Relaxed surfaces of GeAs3Hf2 (P-4m2)

Miller indices refer to the conventional cell with roughly a = 3.7 Å, c = 8.1 Å. A slab's termination, or an adsorbate's site, needn't be the most stable one. Unless it was free, the lattice is the bulk crystal's, which may come from another functional.

A (001) slab (6 As, 2 Ge and 4 Hf atoms), relaxed in r2SCAN:
12
Lattice="3.6925 0 0 0 3.6925 0 0 0 29.4669" pbc="T T F"
As 0 1.846 7.537
Hf 1.846 0 8.442
Ge 0 0 10.643
As 1.846 1.846 10.651
Hf 0 1.846 12.834
As 1.846 0 13.771
As 0 1.846 15.696
Hf 1.846 0 16.633
Ge 0 0 18.824
As 1.846 1.846 18.816
Hf 0 1.846 21.025
As 1.846 0 21.93

A (110) slab (30 As, 10 Ge and 20 Hf atoms), relaxed in r2SCAN with the first 16 atoms held:
60
Lattice="8.1812 0 0 0 10.444 0 0 0 28.055" pbc="T T F"
Ge 0 0 12.722
As 0 2.611 12.722
Ge 0 5.222 12.722
As 0 7.833 12.722
As 3.143 1.305 14.027
Hf 5.982 1.305 14.027
Hf 2.199 3.916 14.027
As 5.038 3.916 14.027
As 3.143 6.527 14.027
Hf 5.982 6.527 14.027
Hf 2.199 9.138 14.027
As 5.038 9.138 14.027
As 0 0 15.333
Ge 0 2.611 15.333
As 0 5.222 15.333
Ge 0 7.833 15.333
As 0.091 7.936 7.477
Ge 7.111 10.104 7.567
As 2.819 1.283 8.565
As 5.261 4.037 8.654
As 3.054 6.437 8.693
As 5.061 9.129 8.788
Hf 5.5 1.423 9.027
Hf 5.979 6.587 8.99
Hf 2.255 9.088 8.966
Hf 2.44 3.866 9.089
Ge 8.101 2.617 9.877
As 8.154 0.001 10.048
As 0.036 5.203 9.963
Ge 0.027 7.812 10.039
Hf 2.186 1.288 11.422
Hf 5.987 3.946 11.446
Hf 2.211 6.527 11.413
As 5.06 6.533 11.449
Hf 5.979 9.132 11.439
As 5.027 1.317 11.532
As 3.127 3.904 11.523
As 3.123 9.131 11.453
As 3.145 3.93 16.53
As 5.051 6.512 16.524
Hf 2.209 1.307 16.624
As 5.068 1.303 16.611
Hf 5.999 3.897 16.644
Hf 2.197 6.555 16.597
As 3.133 9.147 16.592
Hf 5.976 9.14 16.634
As 0.045 2.611 18.026
Ge 0 10.427 18.005
As 8.153 7.813 18.058
Ge 0.034 5.231 18.267
Hf 2.593 4.039 19.019
Hf 5.669 6.474 18.974
Hf 5.964 1.242 19.09
Hf 2.232 9.202 19.061
As 3.145 1.318 19.257
As 2.893 6.635 19.402
As 5.126 9.067 19.366
As 5.341 3.874 19.468
Ge 1.09 2.229 20.527
As 8.12 0.064 20.573

A (111) slab (15 As, 5 Ge and 10 Hf atoms), relaxed in r2SCAN:
30
Lattice="5.222 0 0 2.611 8.5877 0 0 0 26.0999" pbc="T T F"
As 3.856 2.113 7.505
Ge 5.346 7.721 7.776
Hf 1.279 1.829 7.873
As 2.669 7.83 7.999
As 6.471 4.566 8.246
Hf 3.862 5.201 8.768
Hf 3.936 0.881 10.062
As 1.313 1.753 10.405
Ge 2.626 7.022 10.474
As 5.217 7.023 10.458
As 3.907 3.613 10.862
Hf 6.518 4.509 11.112
Hf 1.304 0.072 12.509
As 3.909 0.96 12.773
As 2.598 6.206 13.05
Ge 5.248 6.206 13.05
As 1.298 2.864 13.327
Hf 3.915 3.752 13.591
Hf 6.518 7.904 14.988
As 1.296 0.211 15.238
Ge 2.626 5.391 15.626
As 5.217 5.389 15.642
As 3.924 2.071 15.695
Hf 1.325 2.944 16.038
Hf 3.862 7.212 17.332
As 6.471 7.846 17.854
As 2.669 4.583 18.101
Hf 3.89 1.996 18.227
Ge 5.346 4.691 18.324
As 1.245 1.711 18.595
